Relaxed structures from a DFT study of atomic Cu adsorbed on Al-terminated θ-CuAl2(001) precovered with 10.9 Al per nm²

They can include metastable forms and reference structures, such as a clean host or a free molecule. Learned potentials proposed many of the starting structures, and made any amorphous part.

A slab (Al80Cu25), relaxed in rev-vdW-DF2 with the first 48 atoms held:
105
Lattice="12.0884 0 0 0 12.0884 0 0 0 22.5" pbc="T T F"
Al 3.979 0.957 6
Al 10.023 0.957 6
Al 0.957 2.065 6
Al 7.001 2.065 6
Al 5.088 3.979 6
Al 11.132 3.979 6
Al 2.065 5.088 6
Al 8.11 5.088 6
Al 3.979 7.001 6
Al 10.023 7.001 6
Al 0.957 8.11 6
Al 7.001 8.11 6
Al 5.088 10.023 6
Al 11.132 10.023 6
Al 2.065 11.132 6
Al 8.11 11.132 6
Cu 0 0 7.218
Cu 6.044 0 7.218
Cu 3.022 3.022 7.218
Cu 9.066 3.022 7.218
Cu 0 6.044 7.218
Cu 6.044 6.044 7.218
Cu 3.022 9.066 7.218
Cu 9.066 9.066 7.218
Al 2.065 0.957 8.435
Al 8.11 0.957 8.435
Al 5.088 2.065 8.435
Al 11.132 2.065 8.435
Al 0.957 3.979 8.435
Al 7.001 3.979 8.435
Al 3.979 5.088 8.435
Al 10.023 5.088 8.435
Al 2.065 7.001 8.435
Al 8.11 7.001 8.435
Al 5.088 8.11 8.435
Al 11.132 8.11 8.435
Al 0.957 10.023 8.435
Al 7.001 10.023 8.435
Al 3.979 11.132 8.435
Al 10.023 11.132 8.435
Cu 0 0 9.653
Cu 6.044 0 9.653
Cu 3.022 3.022 9.653
Cu 9.066 3.022 9.653
Cu 0 6.044 9.653
Cu 6.044 6.044 9.653
Cu 3.022 9.066 9.653
Cu 9.066 9.066 9.653
Al 3.97 0.997 10.812
Al 0.954 2.072 10.82
Al 6.966 2.063 10.834
Al 11.157 3.945 10.81
Al 8.141 5.108 10.788
Al 3.959 6.98 10.818
Al 10.062 7.018 10.844
Al 6.993 8.092 10.795
Al 5.075 9.999 10.797
Al 11.153 9.974 10.789
Al 2.047 11.154 10.767
Al 8.12 11.173 10.816
Al 10.048 0.999 10.868
Al 5.043 4.019 10.864
Al 2.06 5.071 10.911
Al 1.003 8.052 10.862
Cu 9.059 2.995 12.114
Cu 3.022 3.059 12.14
Cu 0.047 6.038 12.119
Cu 6.066 6.048 12.123
Cu 3.012 9.086 12.112
Cu 9.057 9.071 12.118
Cu 5.984 12.043 12.126
Cu 12.052 12.069 12.122
Al 3.712 11.317 12.939
Al 6.947 3.916 13.002
Al 0.854 9.912 12.983
Al 6.842 9.853 12.97
Al 9.937 11.19 13.035
Al 10.091 5.042 13.058
Al 8.21 6.957 13.078
Al 7.974 0.948 13.232
Al 1.838 1.154 13.23
Al 5.052 1.997 13.221
Al 4.936 7.962 13.198
Al 0.869 3.882 13.325
Al 3.978 5.165 13.315
Al 11.006 8.033 13.301
Al 11.07 1.965 13.396
Al 2.095 7.066 13.36
Al 3.012 3.079 14.84
Al 8.995 3.117 14.769
Al 0.005 5.966 14.782
Al 3.285 9.392 14.849
Al 8.858 9.36 14.785
Al 5.737 11.604 14.773
Al 0.107 11.776 14.848
Al 6.313 6.217 14.861
Al 2.849 0.034 15.438
Al 9.563 0.236 15.428
Al 5.757 3.708 15.378
Al 9.075 5.758 15.413
Al 0.743 8.701 15.363
Al 6.091 8.954 15.418
Cu 4.755 1.542 15.764
Al 7.251 1.429 15.926
Al 10.535 7.815 16.134

A slab (Al80Cu25), relaxed in rev-vdW-DF2 with the first 48 atoms held:
105
Lattice="12.0884 0 0 0 12.0884 0 0 0 22.5" pbc="T T F"
Al 3.979 0.957 6
Al 10.023 0.957 6
Al 0.957 2.065 6
Al 7.001 2.065 6
Al 5.088 3.979 6
Al 11.132 3.979 6
Al 2.065 5.088 6
Al 8.11 5.088 6
Al 3.979 7.001 6
Al 10.023 7.001 6
Al 0.957 8.11 6
Al 7.001 8.11 6
Al 5.088 10.023 6
Al 11.132 10.023 6
Al 2.065 11.132 6
Al 8.11 11.132 6
Cu 0 0 7.218
Cu 6.044 0 7.218
Cu 3.022 3.022 7.218
Cu 9.066 3.022 7.218
Cu 0 6.044 7.218
Cu 6.044 6.044 7.218
Cu 3.022 9.066 7.218
Cu 9.066 9.066 7.218
Al 2.065 0.957 8.435
Al 8.11 0.957 8.435
Al 5.088 2.065 8.435
Al 11.132 2.065 8.435
Al 0.957 3.979 8.435
Al 7.001 3.979 8.435
Al 3.979 5.088 8.435
Al 10.023 5.088 8.435
Al 2.065 7.001 8.435
Al 8.11 7.001 8.435
Al 5.088 8.11 8.435
Al 11.132 8.11 8.435
Al 0.957 10.023 8.435
Al 7.001 10.023 8.435
Al 3.979 11.132 8.435
Al 10.023 11.132 8.435
Cu 0 0 9.653
Cu 6.044 0 9.653
Cu 3.022 3.022 9.653
Cu 9.066 3.022 9.653
Cu 0 6.044 9.653
Cu 6.044 6.044 9.653
Cu 3.022 9.066 9.653
Cu 9.066 9.066 9.653
Al 3.98 0.993 10.799
Al 6.986 2.048 10.849
Al 0.945 2.079 10.799
Al 5.066 4 10.841
Al 11.156 3.95 10.81
Al 8.134 5.088 10.787
Al 3.966 6.987 10.82
Al 10.05 7.004 10.825
Al 6.98 8.097 10.795
Al 5.078 10.001 10.795
Al 11.146 9.988 10.816
Al 2.04 11.145 10.797
Al 8.129 11.164 10.83
Al 10.05 0.985 10.882
Al 2.062 5.083 10.893
Al 0.984 8.076 10.873
Cu 9.068 2.979 12.122
Cu 3.041 3.083 12.12
Cu 0.047 6.027 12.111
Cu 6.054 6.027 12.112
Cu 9.03 9.044 12.114
Cu 3.006 9.09 12.14
Cu 6.018 12.057 12.118
Cu 12.069 12.084 12.114
Al 3.792 11.293 12.948
Al 6.939 3.897 13.019
Al 8.194 6.896 13.024
Al 6.826 9.888 12.999
Al 1.965 1.109 13.109
Al 10.107 5.019 13.075
Al 0.855 9.957 13.097
Al 9.964 11.137 13.081
Al 5.043 1.966 13.218
Al 4.94 7.954 13.219
Al 8.018 0.922 13.267
Al 0.904 3.864 13.307
Al 3.97 5.151 13.296
Al 2.109 7.041 13.296
Al 11.025 7.999 13.277
Al 11.097 1.979 13.393
Al 3.058 3.016 14.836
Al 8.99 3.135 14.759
Al 0.05 5.912 14.762
Al 6.256 6.091 14.822
Al 8.742 9.075 14.763
Al 5.767 11.703 14.828
Al 3.345 9.488 14.936
Al 0.284 12.037 14.879
Cu 11.05 9.942 15.075
Al 3.045 0.227 15.388
Al 9.715 0.321 15.441
Al 5.751 3.481 15.402
Al 9.002 5.814 15.38
Al 0.954 8.448 15.429
Al 6.07 8.937 15.436
Al 7.343 1.385 15.983
Al 10.628 7.705 16.187

A slab (Al80Cu25), relaxed in rev-vdW-DF2 with the first 48 atoms held:
105
Lattice="12.0884 0 0 0 12.0884 0 0 0 22.5" pbc="T T F"
Al 3.979 0.957 6
Al 10.023 0.957 6
Al 0.957 2.065 6
Al 7.001 2.065 6
Al 5.088 3.979 6
Al 11.132 3.979 6
Al 2.065 5.088 6
Al 8.11 5.088 6
Al 3.979 7.001 6
Al 10.023 7.001 6
Al 0.957 8.11 6
Al 7.001 8.11 6
Al 5.088 10.023 6
Al 11.132 10.023 6
Al 2.065 11.132 6
Al 8.11 11.132 6
Cu 0 0 7.218
Cu 6.044 0 7.218
Cu 3.022 3.022 7.218
Cu 9.066 3.022 7.218
Cu 0 6.044 7.218
Cu 6.044 6.044 7.218
Cu 3.022 9.066 7.218
Cu 9.066 9.066 7.218
Al 2.065 0.957 8.435
Al 8.11 0.957 8.435
Al 5.088 2.065 8.435
Al 11.132 2.065 8.435
Al 0.957 3.979 8.435
Al 7.001 3.979 8.435
Al 3.979 5.088 8.435
Al 10.023 5.088 8.435
Al 2.065 7.001 8.435
Al 8.11 7.001 8.435
Al 5.088 8.11 8.435
Al 11.132 8.11 8.435
Al 0.957 10.023 8.435
Al 7.001 10.023 8.435
Al 3.979 11.132 8.435
Al 10.023 11.132 8.435
Cu 0 0 9.653
Cu 6.044 0 9.653
Cu 3.022 3.022 9.653
Cu 9.066 3.022 9.653
Cu 0 6.044 9.653
Cu 6.044 6.044 9.653
Cu 3.022 9.066 9.653
Cu 9.066 9.066 9.653
Al 3.975 0.992 10.798
Al 0.952 2.071 10.811
Al 6.984 2.052 10.847
Al 11.16 3.948 10.808
Al 5.069 3.991 10.839
Al 8.141 5.107 10.786
Al 3.954 6.982 10.822
Al 0.993 8.066 10.849
Al 6.995 8.099 10.81
Al 5.078 10.007 10.805
Al 11.145 9.979 10.799
Al 2.051 11.161 10.767
Al 8.116 11.166 10.821
Al 10.043 0.991 10.867
Al 2.054 5.082 10.888
Al 10.048 7.02 10.855
Cu 9.068 2.989 12.107
Cu 3.024 3.055 12.127
Cu 6.071 6.046 12.121
Cu 0.031 6.056 12.122
Cu 3.03 9.105 12.12
Cu 9.043 9.077 12.13
Cu 5.989 12.058 12.131
Cu 12.055 12.077 12.111
Al 6.968 3.927 13.009
Al 0.866 9.935 12.966
Al 6.838 9.903 13.014
Al 9.943 11.198 13.04
Al 3.721 11.345 12.956
Al 10.076 5.032 13.056
Al 8.195 6.97 13.114
Al 1.842 1.157 13.229
Al 5.069 2.016 13.198
Al 3.977 5.181 13.178
Al 4.973 7.993 13.189
Al 7.965 0.958 13.26
Al 0.843 3.856 13.253
Al 11.023 8.081 13.303
Al 11.078 1.963 13.394
Al 2.02 7.189 13.363
Al 8.982 3.102 14.772
Al 11.978 6 14.799
Al 6.263 6.108 14.847
Al 8.848 9.38 14.798
Al 5.693 11.693 14.832
Al 3.144 2.962 14.877
Cu 2.198 5.223 14.85
Al 3.3 9.429 14.889
Al 0.169 11.772 14.858
Al 2.963 0.172 15.435
Al 9.662 0.326 15.41
Al 5.891 3.479 15.417
Al 9.071 5.75 15.423
Al 0.698 8.884 15.41
Al 6.082 8.928 15.429
Al 7.31 1.315 16.013
Al 10.508 7.86 16.148
